Relaxed structures: R-3 CaSnO3(01-12) on P63/mmc MoTe2(0001)

2 cells of CaSnO3(01-12) on 6 of MoTe2(0001), with [01-1-1] along [1-100]; the film is strained by +2.4% and −3.4% in the plane and +1.1% along its normal. The learned potential PET-MAD placed the film on the substrate, for up to three pairs of terminations. DFT then relaxed up to 6 Å on each side of the interface, with the rest of the substrate held and the rest of the film rigid, and the same atoms of each slab alone.

The interface (20 Ca, 24 Mo, 60 O, 20 Sn and 48 Te atoms), relaxed in r2SCAN+rVV10:
172
Lattice="0 6.1415 0 -10.6375 0 0 0 0 60.48" pbc="T T F"
Te -8.87 1.024 6.989
Te -5.324 1.024 6.989
Te -1.778 1.024 6.989
Te -7.097 4.094 6.989
Te -3.551 4.094 6.989
Te -0.005 4.094 6.989
Mo -7.099 2.048 8.779
Mo -3.553 2.048 8.779
Mo -0.007 2.048 8.779
Mo -8.871 5.119 8.779
Mo -5.326 5.119 8.779
Mo -1.78 5.119 8.779
Te -8.87 1.024 10.573
Te -5.325 1.024 10.573
Te -1.779 1.024 10.573
Te -7.098 4.094 10.573
Te -3.552 4.094 10.573
Te -0.006 4.094 10.573
Te -7.092 2.047 14.051
Te -3.546 2.047 14.051
Te 0 2.047 14.051
Te -8.865 5.118 14.051
Te -5.319 5.118 14.051
Te -1.773 5.118 14.051
Mo -8.865 1.024 15.846
Mo -5.319 1.024 15.846
Mo -1.773 1.024 15.846
Mo -7.092 4.094 15.846
Mo -3.546 4.094 15.846
Mo 0 4.094 15.846
Te -7.092 2.047 17.641
Te -3.546 2.047 17.641
Te 0 2.047 17.641
Te -8.865 5.118 17.641
Te -5.319 5.118 17.641
Te -1.773 5.118 17.641
Te -8.865 1.024 21.17
Te -5.319 1.024 21.17
Te -1.773 1.024 21.17
Te -7.092 4.094 21.17
Te -3.546 4.094 21.17
Te 0 4.094 21.17
Mo -7.092 2.047 22.966
Mo -3.546 2.047 22.966
Mo 0 2.047 22.966
Mo -8.865 5.118 22.966
Mo -5.319 5.118 22.966
Mo -1.773 5.118 22.966
Te -8.865 1.024 24.761
Te -5.319 1.024 24.761
Te -1.773 1.024 24.761
Te -7.092 4.094 24.761
Te -3.546 4.094 24.761
Te 0 4.094 24.761
Te -10.615 2.041 28.238
Te -7.076 2.049 28.249
Te -3.537 2.05 28.235
Te -5.308 5.124 28.238
Te -1.757 5.106 28.242
Te -8.845 5.117 28.257
Mo -8.848 1.03 30.047
Mo -5.301 1.025 30.036
Mo -1.759 1.023 30.019
Mo -10.62 4.073 30.043
Mo -7.06 4.092 30.041
Mo -3.547 4.095 30.032
Te -0.002 2.027 31.83
Te -3.519 2.051 31.821
Te -8.852 5.117 31.805
Te -5.3 5.131 31.847
Te -1.757 5.118 31.799
Te -7.067 2.043 31.852
O -4.63 3.547 34.587
O -9.883 3.569 34.631
O -8.851 0.627 34.865
O -3.561 0.608 34.864
Ca -7.926 4.576 34.911
Ca -2.654 4.57 34.918
Sn -10.467 1.766 35.217
Sn -5.166 1.758 35.249
O -6.275 0.104 35.73
O -0.955 0.108 35.703
O -1.548 2.747 35.915
O -6.861 2.749 35.976
Sn -2.54 1.094 36.65
Sn -7.876 1.096 36.668
Ca -10.568 4.45 36.774
Ca -5.26 4.447 36.799
O -9.619 2.091 37.063
O -4.272 2.109 37.06
O -8.471 5.261 37.207
O -3.156 5.261 37.202
O -7.197 1.027 38.608
O -1.879 1.028 38.597
O -6.107 4.224 38.898
O -0.787 4.227 38.891
Ca -10.511 1.96 39.088
Ca -5.189 1.958 39.085
Sn -7.857 5.233 39.169
Sn -2.536 5.233 39.165
O -8.904 3.617 39.88
O -3.585 3.617 39.88
O -9.45 0.146 40.039
O -4.132 0.146 40.039
Sn -10.503 4.665 40.752
Sn -5.184 4.665 40.752
Ca -7.867 1.811 40.883
Ca -2.549 1.811 40.883
O -6.937 5.674 41.033
O -1.618 5.674 41.033
O -5.828 2.708 41.298
O -0.509 2.708 41.298
O -9.867 4.611 42.708
O -4.548 4.611 42.708
O -8.756 1.645 42.972
O -3.437 1.645 42.972
Ca -7.825 5.507 43.123
Ca -2.506 5.507 43.123
Sn -10.511 2.653 43.255
Sn -5.192 2.653 43.255
O -6.245 1.03 43.966
O -0.926 1.03 43.966
O -6.791 3.7 44.125
O -1.472 3.7 44.125
Sn -7.843 2.078 44.838
Sn -2.525 2.078 44.838
Ca -10.527 5.365 44.969
Ca -5.208 5.365 44.969
O -9.597 3.086 45.119
O -4.278 3.086 45.119
O -8.487 0.121 45.385
O -3.168 0.121 45.385
O -7.207 2.023 46.794
O -1.888 2.023 46.794
O -6.097 5.2 47.059
O -0.778 5.2 47.059
Ca -10.485 2.92 47.209
Ca -5.166 2.92 47.209
Sn -7.851 0.065 47.341
Sn -2.533 0.065 47.341
O -8.904 4.584 48.052
O -3.585 4.584 48.052
O -9.45 1.113 48.212
O -4.132 1.113 48.212
Sn -10.498 5.64 48.932
Sn -5.179 5.64 48.932
Ca -7.847 2.771 49.008
Ca -2.528 2.771 49.008
O -6.932 0.506 49.198
O -1.613 0.506 49.198
O -5.838 3.701 49.483
O -0.52 3.701 49.483
O -9.884 5.609 50.898
O -4.565 5.609 50.898
O -8.755 2.618 51.022
O -3.436 2.618 51.022
Ca -7.773 0.282 51.316
Ca -2.454 0.282 51.316
Sn -10.489 3.631 51.434
Sn -5.17 3.631 51.434
O -6.167 1.974 52.152
O -0.849 1.974 52.152
O -6.761 4.62 52.382
O -1.442 4.62 52.382
Sn -7.891 2.961 52.856
Sn -2.572 2.961 52.856
Ca -10.381 0.151 53.222
Ca -5.062 0.151 53.222
O -9.499 4.11 53.231
O -4.18 4.11 53.231
O -8.425 1.168 53.494
O -3.106 1.168 53.494

The strained slab of R-3 CaSnO3(01-12) alone (20 Ca, 60 O and 20 Sn atoms), relaxed in r2SCAN+rVV10:
100
Lattice="0 6.1415 0 -10.6375 0 0 0 0 32" pbc="T T F"
O -9.921 3.556 6.56
O -4.601 3.556 6.56
O -8.863 0.619 6.823
O -3.544 0.618 6.823
Ca -7.975 4.58 6.84
Ca -2.655 4.58 6.839
Sn -10.463 1.77 7.203
Sn -5.144 1.77 7.203
O -6.273 0.112 7.664
O -0.954 0.112 7.664
O -6.867 2.754 7.896
O -1.548 2.754 7.896
Sn -7.862 1.095 8.611
Sn -2.543 1.095 8.611
Ca -10.582 4.452 8.738
Ca -5.262 4.452 8.737
O -9.599 2.101 9.028
O -4.281 2.1 9.028
O -8.472 5.26 9.154
O -3.152 5.26 9.154
O -7.193 1.024 10.556
O -1.874 1.024 10.556
O -6.106 4.226 10.85
O -0.787 4.226 10.851
Ca -10.509 1.959 11.046
Ca -5.191 1.959 11.046
Sn -7.857 5.232 11.12
Sn -2.538 5.232 11.12
O -8.904 3.617 11.836
O -3.585 3.617 11.836
O -9.45 0.145 11.995
O -4.132 0.145 11.995
Sn -10.503 4.664 12.708
Sn -5.184 4.664 12.708
Ca -7.867 1.81 12.839
Ca -2.549 1.81 12.839
O -6.937 5.673 12.989
O -1.618 5.673 12.989
O -5.828 2.708 13.255
O -0.509 2.708 13.255
O -9.866 4.61 14.664
O -4.548 4.61 14.664
O -8.756 1.645 14.929
O -3.437 1.645 14.929
Ca -7.825 5.507 15.079
Ca -2.506 5.507 15.079
Sn -10.511 2.652 15.211
Sn -5.192 2.652 15.211
O -6.245 1.03 15.922
O -0.926 1.03 15.922
O -6.791 3.7 16.082
O -1.472 3.7 16.082
Sn -7.843 2.077 16.794
Sn -2.525 2.077 16.794
Ca -10.527 5.365 16.925
Ca -5.208 5.365 16.925
O -9.596 3.086 17.075
O -4.278 3.086 17.075
O -8.487 0.12 17.341
O -3.168 0.12 17.341
O -7.207 2.023 18.75
O -1.888 2.023 18.75
O -6.097 5.199 19.015
O -0.778 5.199 19.015
Ca -10.484 2.919 19.165
Ca -5.166 2.919 19.165
Sn -7.851 0.065 19.297
Sn -2.532 0.065 19.297
O -8.904 4.584 20.008
O -3.585 4.584 20.008
O -9.45 1.112 20.168
O -4.132 1.112 20.168
Sn -10.497 5.639 20.888
Sn -5.179 5.639 20.888
Ca -7.846 2.771 20.964
Ca -2.528 2.771 20.964
O -6.932 0.506 21.154
O -1.613 0.506 21.154
O -5.838 3.7 21.44
O -0.519 3.7 21.44
O -9.884 5.609 22.854
O -4.565 5.609 22.854
O -8.755 2.617 22.978
O -3.436 2.617 22.978
Ca -7.772 0.281 23.272
Ca -2.454 0.281 23.272
Sn -10.489 3.631 23.39
Sn -5.17 3.631 23.39
O -6.167 1.973 24.108
O -0.848 1.973 24.108
O -6.761 4.62 24.338
O -1.442 4.62 24.338
Sn -7.89 2.961 24.812
Sn -2.572 2.961 24.812
Ca -10.381 0.151 25.179
Ca -5.062 0.151 25.179
O -9.499 4.109 25.187
O -4.18 4.109 25.187
O -8.425 1.167 25.451
O -3.106 1.167 25.451
